Relaxed structures from a DFT study of a Si dangling bond (backed by three C) near the interface of nitrided SiO2 on the polar faces of 4H-SiC

They can include metastable forms and reference structures, such as a clean host or a free molecule. Learned potentials proposed many of the starting structures, and made any amorphous part.

A reaction's end (C83H5N13O62Si122), relaxed in HSE06:
285
Lattice="11.0972 0 0 -0.4268 11.089 0 -0.4669 -0.38 26.8402" pbc="T T T"
C 7.994 0.686 0.55
C 2.036 2.046 0.721
C 3.291 7.278 0.697
C 0.209 7.929 0.685
C 10.135 2.923 0.811
C 6.34 6.504 0.757
N 5.011 1.362 0.94
C 1.218 5.044 0.877
N 8.377 8.772 0.902
N 5.409 9.552 0.883
N 10.548 10.955 0.911
N 7.099 3.594 0.984
N 4.198 4.27 0.988
N 9.251 5.809 1.022
N 2.454 10.234 0.955
Si 9.734 1.118 1.318
Si 5.029 7.84 1.297
Si 1.995 8.535 1.341
Si 10.05 9.272 1.305
Si 7.107 9.993 1.266
Si 1.581 0.309 1.369
Si 6.686 1.887 1.36
Si 3.764 2.574 1.376
Si 0.77 3.317 1.435
Si 8.779 4.121 1.443
Si 5.846 4.763 1.446
Si 2.95 5.503 1.435
Si 8.05 7.062 1.413
Si 4.143 10.743 1.376
Si -0.158 6.234 1.476
C 9.686 1.119 3.22
C 6.714 1.842 3.248
C 4.995 7.76 3.207
C 1.994 8.483 3.235
C 10.128 9.224 3.215
C 7.131 10.015 3.192
C 1.581 0.365 3.256
C 3.716 2.577 3.267
C 0.749 3.319 3.299
C 8.834 4.073 3.307
C 5.859 4.815 3.309
C 2.885 5.551 3.301
C -0.118 6.274 3.325
C 7.98 7.043 3.285
C 4.144 10.719 3.259
Si 8.84 10.472 3.849
Si 6.279 0.126 3.883
Si 3.289 0.855 3.896
Si 0.302 1.59 3.888
Si 8.41 2.338 3.893
Si 5.43 3.075 3.902
Si 2.457 3.816 3.916
Si 10.55 4.546 3.925
Si 7.559 5.315 3.925
Si 4.586 6.049 3.91
Si 1.593 6.773 3.912
Si 9.691 7.524 3.908
Si 6.7 8.284 3.864
Si 3.711 8.992 3.868
Si 0.724 9.724 3.876
C 6.276 0.124 5.781
C 3.291 0.859 5.787
C 0.301 1.593 5.777
C 8.413 2.336 5.784
C 5.434 3.079 5.788
C 2.449 3.821 5.797
C 10.55 4.555 5.802
C 7.558 5.311 5.803
C 4.581 6.05 5.793
C 1.589 6.777 5.798
C 9.688 7.524 5.792
C 6.695 8.269 5.77
C 3.711 8.99 5.773
C 0.728 9.722 5.772
C 8.837 10.466 5.753
Si 1.582 0.356 6.394
Si 9.69 1.095 6.389
Si 6.708 1.846 6.412
Si 3.729 2.586 6.407
Si 0.737 3.321 6.404
Si 8.834 4.07 6.402
Si 5.853 4.81 6.417
Si 2.877 5.55 6.411
Si -0.128 6.29 6.405
Si 7.979 7.037 6.414
Si 4.995 7.771 6.414
Si 2.008 8.5 6.418
Si 10.118 9.245 6.407
Si 7.129 9.985 6.402
Si 4.141 10.715 6.409
C 1.584 0.351 8.273
C 9.689 1.091 8.267
C 6.706 1.85 8.3
C 3.733 2.591 8.284
C 0.736 3.324 8.285
C 8.827 4.076 8.272
C 5.847 4.809 8.303
C 2.878 5.55 8.288
C -0.134 6.296 8.28
C 7.98 7.033 8.305
C 4.992 7.766 8.303
C 2.005 8.499 8.315
C 10.118 9.248 8.299
C 7.126 9.982 8.295
C 4.139 10.714 8.304
Si -0.117 -0.117 8.927
Si 7.986 0.617 8.925
Si 4.997 1.353 8.931
Si 2.035 2.065 8.879
Si 10.092 2.825 8.856
Si 7.13 3.581 8.926
Si 4.143 4.315 8.94
Si 1.163 5.084 8.88
Si 9.267 5.792 8.923
Si 6.271 6.535 8.934
Si 3.287 7.267 8.948
Si 0.29 8.009 8.942
Si 8.411 8.76 8.93
Si 5.419 9.483 8.938
Si 2.429 10.223 8.947
C 2.044 2.055 10.738
C 10.083 2.824 10.704
C 1.163 5.097 10.74
C -0.11 -0.108 10.831
C 7.987 0.623 10.82
C 4.991 1.354 10.825
C 7.136 3.588 10.818
C 4.145 4.317 10.846
C 9.269 5.789 10.823
C 6.273 6.534 10.828
C 0.275 8.006 10.848
C 8.412 8.769 10.822
C 5.411 9.473 10.836
C 3.276 7.259 10.852
C 2.421 10.217 10.857
Si 0.731 3.323 11.131
Si 9.707 1.133 11.426
Si 6.699 1.864 11.428
Si 8.864 4.052 11.427
Si 7.988 7.037 11.423
Si 7.117 9.99 11.442
Si 1.588 0.383 11.495
Si 3.703 2.589 11.451
Si 5.863 4.812 11.466
Si 2.842 5.529 11.479
Si -0.124 6.264 11.477
Si 4.983 7.74 11.48
Si 1.979 8.483 11.474
Si 10.115 9.27 11.465
Si 4.137 10.715 11.453
C 0.731 3.317 12.854
C 9.725 1.161 13.324
C 6.682 1.88 13.295
C 8.9 4.038 13.345
C 7.994 7.049 13.286
C 7.106 10.001 13.326
C 4.133 10.7 13.344
C 3.685 2.603 13.359
C 5.902 4.825 13.377
C 2.82 5.491 13.416
C -0.134 6.239 13.427
C 4.964 7.712 13.399
C 1.958 8.471 13.357
C 10.107 9.302 13.373
C 1.59 0.406 13.485
Si 6.254 0.157 13.928
Si 0.356 1.829 13.88
Si 8.405 2.347 13.918
Si 2.207 3.724 13.87
Si -0.376 4.37 13.882
Si 7.661 5.322 13.908
Si 9.673 7.571 13.942
Si 3.673 8.967 13.911
Si 8.799 10.544 13.932
Si 3.334 0.88 13.997
Si 5.419 3.123 13.974
Si 4.548 5.953 14.04
Si 6.694 8.256 13.952
Si 1.558 6.717 14.069
Si 0.711 9.73 14.057
C 0.732 3.288 15.167
H 6.706 8.252 15.433
O 7.953 5.444 15.521
O 3.461 8.899 15.53
O 3.648 0.97 15.619
O 8.396 2.178 15.559
O 8.547 10.726 15.566
N 6.306 0.425 15.661
N 5.375 3.111 15.734
O 4.55 5.676 15.681
N 9.499 7.763 15.654
N 1.615 6.774 15.848
N 0.723 9.41 15.803
Si 7.922 0.743 16.181
Si 5.065 1.475 16.274
H 0.717 3.26 16.255
Si 2.107 8.411 16.276
Si 8.991 6.304 16.413
Si 5.017 4.5 16.72
O 10.357 5.425 16.68
Si -0.632 8.761 16.686
Si 0.6 6.242 17.169
H 4.593 9.696 17.221
O 6.125 5.184 17.697
O 8.242 6.749 17.742
O 0.011 7.665 17.709
O 7.894 0.821 17.763
O 3.933 3.936 17.83
O 2.547 8.396 17.808
O 9.766 9.68 17.822
H 4.582 10.212 17.75
O 4.934 1.54 17.892
Si 6.899 6.334 18.52
O 1.148 5.646 18.597
Si 4.023 2.595 18.748
O 6.014 7.676 18.71
O 0.347 0.619 18.777
O 2.553 1.973 18.96
Si 10.051 10.472 19.196
Si 7.66 0.387 19.291
Si 2.488 8.83 19.346
O 6.102 10.325 19.438
O 2.125 10.404 19.391
Si 1.764 0.72 19.556
O 9.072 -0.178 19.784
Si 5.566 8.816 19.769
O 7.46 5.771 19.918
Si 0.69 6.365 20.02
O 3.97 8.735 19.965
O 7.435 1.75 20.122
O 10.151 6.207 20.125
O 1.446 7.819 20.083
O 4.645 2.802 20.216
O -0.349 9.809 20.54
Si 8.818 5.508 20.756
O 8.951 3.884 20.891
O 1.423 0.864 21.146
O 6.207 8.398 21.185
Si 7.933 2.702 21.343
O 1.197 5.649 21.388
Si 5.143 2.611 21.738
Si 0.221 10.677 21.811
O 6.561 3.377 21.9
O 7.63 10.379 22.145
O 5.452 1.073 22.161
O 8.566 6.141 22.211
O 8.644 1.808 22.492
Si 6.62 9.184 22.517
O 4 3.113 22.748
O 10.535 0.04 22.756
O 1.274 9.922 22.785
Si 8.978 0.304 22.988
Si 1.297 5.764 22.991
O 5.341 9.816 23.262
Si 5.298 0.237 23.538
O 1.847 4.355 23.523
Si 7.736 6.597 23.497
O 2.337 6.906 23.453
O 7.347 8.149 23.477
O 6.406 5.694 23.679
O -0.09 6.092 23.743
O 3.738 0.212 23.869
Si 3.195 3.651 24.028
Si 2.046 10.356 24.148
O 8.62 -0.005 24.554
O 4.585 7.306 24.673
O 6.15 0.865 24.785
O 4.202 4.673 24.773
Si 5.295 5.856 24.828
O 8.649 6.508 24.806
Si 2.992 7.516 24.788
O 2.567 9.049 24.914
O 1.524 0.13 25.121
O 2.654 2.532 25.064
Si 10.135 6.029 25.103
O -0.04 2.152 25.223
O 8.29 2.344 25.356
Si 7.613 0.849 25.511
O 9.989 4.453 25.483
Si 1.438 1.646 25.683
Si 9.747 2.894 25.835
O 2.548 6.711 26.132
O -0.29 7.123 26.133
O 6.106 5.868 26.217
H 0.791 4.669 26.628

A reaction's end (C83H5N13O62Si122), relaxed in HSE06:
285
Lattice="11.0972 0 0 -0.4268 11.089 0 -0.4669 -0.38 26.8402" pbc="T T T"
C 7.997 0.673 0.544
C 2.039 2.034 0.715
C 3.295 7.266 0.691
C 0.212 7.917 0.679
C 10.138 2.911 0.805
C 6.343 6.492 0.751
N 5.014 1.35 0.933
C 1.222 5.032 0.871
N 8.381 8.76 0.896
N 5.413 9.54 0.877
N 2.457 10.222 0.949
N 10.552 10.943 0.905
N 7.103 3.581 0.978
N 4.201 4.258 0.982
N 9.255 5.796 1.016
Si 9.738 1.106 1.312
Si 5.033 7.828 1.291
Si 1.998 8.523 1.335
Si 10.053 9.26 1.299
Si 7.111 9.981 1.26
Si 1.585 0.297 1.363
Si 6.69 1.875 1.354
Si 3.768 2.562 1.37
Si 0.774 3.305 1.429
Si 8.783 4.109 1.437
Si 5.85 4.751 1.44
Si 2.953 5.49 1.429
Si 8.053 7.05 1.407
Si 4.146 10.731 1.37
Si -0.154 6.222 1.47
C 1.584 0.352 3.25
C 9.69 1.106 3.213
C 6.717 1.829 3.242
C 4.998 7.747 3.201
C 1.997 8.47 3.229
C 10.132 9.212 3.209
C 7.135 10.003 3.186
C 3.719 2.565 3.261
C 0.753 3.307 3.293
C 8.837 4.061 3.301
C 5.862 4.803 3.303
C 2.888 5.539 3.295
C -0.114 6.261 3.319
C 7.984 7.031 3.279
C 4.148 10.707 3.253
Si 8.844 10.46 3.843
Si 6.282 0.114 3.877
Si 3.293 0.843 3.89
Si 0.306 1.578 3.882
Si 8.413 2.326 3.887
Si 5.433 3.063 3.896
Si 2.46 3.803 3.91
Si 10.553 4.534 3.919
Si 7.563 5.302 3.919
Si 4.589 6.037 3.903
Si 1.596 6.761 3.905
Si 9.694 7.512 3.902
Si 6.704 8.272 3.858
Si 3.714 8.979 3.862
Si 0.727 9.712 3.87
C 8.84 10.453 5.747
C 6.28 0.112 5.775
C 3.294 0.847 5.781
C 0.304 1.581 5.771
C 8.416 2.324 5.777
C 5.437 3.067 5.782
C 2.452 3.808 5.791
C 10.553 4.542 5.796
C 7.562 5.299 5.797
C 4.585 6.038 5.787
C 1.592 6.765 5.792
C 9.692 7.511 5.786
C 6.699 8.257 5.764
C 3.714 8.978 5.767
C 0.731 9.71 5.766
Si 1.585 0.344 6.388
Si 9.694 1.083 6.383
Si 6.711 1.834 6.406
Si 3.732 2.574 6.401
Si 0.74 3.309 6.398
Si 8.837 4.058 6.395
Si 5.856 4.798 6.411
Si 2.88 5.537 6.405
Si -0.124 6.278 6.399
Si 7.982 7.025 6.407
Si 4.998 7.759 6.407
Si 2.011 8.488 6.412
Si 10.121 9.232 6.4
Si 7.133 9.973 6.396
Si 4.145 10.703 6.402
C 1.587 0.339 8.267
C 9.693 1.078 8.261
C 6.709 1.838 8.294
C 3.737 2.578 8.278
C 0.74 3.311 8.278
C 8.83 4.064 8.266
C 5.851 4.797 8.297
C 2.881 5.538 8.282
C -0.131 6.284 8.274
C 7.984 7.021 8.299
C 4.995 7.753 8.297
C 2.008 8.487 8.308
C 10.122 9.236 8.293
C 7.13 9.97 8.288
C 4.142 10.702 8.298
Si 7.989 0.605 8.919
Si 5 1.341 8.925
Si 2.038 2.053 8.872
Si 10.095 2.813 8.85
Si 7.134 3.569 8.92
Si 4.147 4.302 8.934
Si 1.167 5.072 8.874
Si 9.27 5.78 8.917
Si 6.275 6.522 8.928
Si 3.29 7.255 8.941
Si 0.294 7.997 8.936
Si 8.415 8.748 8.924
Si 5.423 9.471 8.931
Si 2.432 10.211 8.94
Si -0.54 10.959 8.921
C 2.048 2.042 10.732
C 10.086 2.811 10.698
C 1.167 5.084 10.733
C -0.107 -0.12 10.825
C 7.99 0.611 10.814
C 4.994 1.342 10.819
C 7.14 3.576 10.812
C 4.148 4.305 10.84
C 9.273 5.777 10.817
C 6.276 6.522 10.821
C 3.28 7.246 10.846
C 0.278 7.993 10.842
C 8.415 8.757 10.816
C 5.415 9.461 10.83
C 2.424 10.205 10.85
Si 0.734 3.31 11.124
Si 9.71 1.121 11.42
Si 6.702 1.852 11.421
Si 3.706 2.577 11.445
Si 8.867 4.04 11.421
Si 7.991 7.025 11.416
Si 7.12 9.977 11.435
Si 4.14 10.702 11.446
Si 1.592 0.371 11.488
Si 5.866 4.8 11.459
Si 2.845 5.517 11.473
Si -0.121 6.252 11.47
Si 4.986 7.728 11.474
Si 1.983 8.47 11.467
Si 10.118 9.257 11.458
C 0.735 3.304 12.848
C 9.728 1.148 13.318
C 6.686 1.867 13.288
C 8.904 4.026 13.338
C 7.998 7.037 13.28
C 7.109 9.989 13.32
C 4.136 10.688 13.338
C 3.689 2.59 13.352
C 5.906 4.812 13.371
C 2.824 5.478 13.409
C -0.131 6.227 13.421
C 4.967 7.699 13.393
C 1.961 8.459 13.35
C 10.11 9.29 13.366
C 1.593 0.393 13.478
Si 6.257 0.145 13.921
Si 0.36 1.817 13.873
Si 8.409 2.335 13.911
Si 2.211 3.712 13.864
Si -0.372 4.357 13.876
Si 7.665 5.31 13.901
Si 9.676 7.559 13.935
Si 6.698 8.243 13.946
Si 3.677 8.955 13.904
Si 8.802 10.532 13.925
Si 3.337 0.868 13.99
Si 5.422 3.111 13.967
Si 4.552 5.941 14.034
Si 1.562 6.705 14.063
Si 0.714 9.718 14.05
C 0.736 3.276 15.161
H 6.71 8.24 15.426
O 7.956 5.431 15.514
O 3.464 8.888 15.523
O 3.651 0.958 15.613
O 8.4 2.166 15.552
N 9.502 7.751 15.647
O 8.55 10.714 15.56
N 6.309 0.412 15.655
N 5.378 3.099 15.728
O 4.553 5.663 15.675
N 1.618 6.762 15.842
N 0.726 9.398 15.796
Si 7.925 0.73 16.175
H 0.72 3.248 16.248
Si 5.068 1.463 16.267
Si 2.11 8.4 16.27
Si 8.994 6.292 16.407
Si 5.02 4.487 16.714
O 10.361 5.412 16.673
Si -0.629 8.749 16.68
Si 0.603 6.23 17.162
H 4.588 9.681 17.213
O 6.129 5.171 17.691
O 8.246 6.735 17.736
O 0.015 7.653 17.702
H 4.603 10.196 17.743
O 7.897 0.809 17.756
O 3.936 3.924 17.824
O 2.55 8.385 17.801
O 9.769 9.668 17.816
O 4.938 1.527 17.886
Si 6.903 6.321 18.514
O 1.152 5.634 18.591
Si 4.026 2.582 18.742
O 6.018 7.663 18.703
O 0.352 0.606 18.77
O 2.556 1.961 18.954
Si 10.055 10.46 19.19
Si 7.664 0.375 19.285
Si 2.491 8.818 19.34
O 6.106 10.313 19.432
O 2.13 10.392 19.387
Si 1.768 0.708 19.55
O 9.075 -0.189 19.778
Si 5.57 8.803 19.762
O 7.463 5.759 19.912
Si 0.693 6.353 20.014
O 3.974 8.721 19.958
O 7.439 1.737 20.116
O 10.155 6.195 20.119
O 1.45 7.807 20.076
O 4.649 2.789 20.21
O -0.346 9.797 20.534
Si 8.822 5.496 20.75
O 8.954 3.872 20.884
O 1.426 0.853 21.14
O 6.211 8.386 21.179
Si 7.936 2.69 21.337
O 1.2 5.637 21.382
Si 5.146 2.599 21.732
Si 0.225 10.665 21.805
O 6.565 3.365 21.893
O 7.633 10.367 22.139
O 5.456 1.061 22.155
O 8.569 6.128 22.205
O 8.648 1.796 22.485
Si 6.624 9.172 22.511
O 10.539 0.028 22.75
O 4.004 3.101 22.742
O 1.278 9.91 22.779
Si 8.982 0.291 22.982
Si 1.301 5.752 22.985
O 5.345 9.804 23.256
O 2.341 6.894 23.447
Si 5.301 0.225 23.532
O 1.85 4.343 23.517
Si 7.74 6.585 23.491
O 7.351 8.137 23.47
O 6.41 5.682 23.673
O -0.086 6.08 23.737
O 3.741 0.2 23.863
Si 3.199 3.639 24.022
Si 2.05 10.344 24.142
O 8.623 -0.017 24.548
O 4.588 7.294 24.667
O 6.154 0.853 24.779
O 4.205 4.661 24.767
Si 5.299 5.844 24.822
O 8.652 6.496 24.8
Si 2.995 7.504 24.782
O 2.571 9.037 24.908
O 1.527 0.118 25.115
O 2.658 2.52 25.058
Si 10.139 6.017 25.097
O -0.036 2.14 25.217
O 8.293 2.332 25.35
Si 7.617 0.836 25.505
O 9.993 4.441 25.477
Si 1.442 1.634 25.677
Si 9.75 2.882 25.829
O 2.551 6.699 26.126
O -0.287 7.111 26.127
O 6.11 5.855 26.211
H 0.795 4.657 26.622
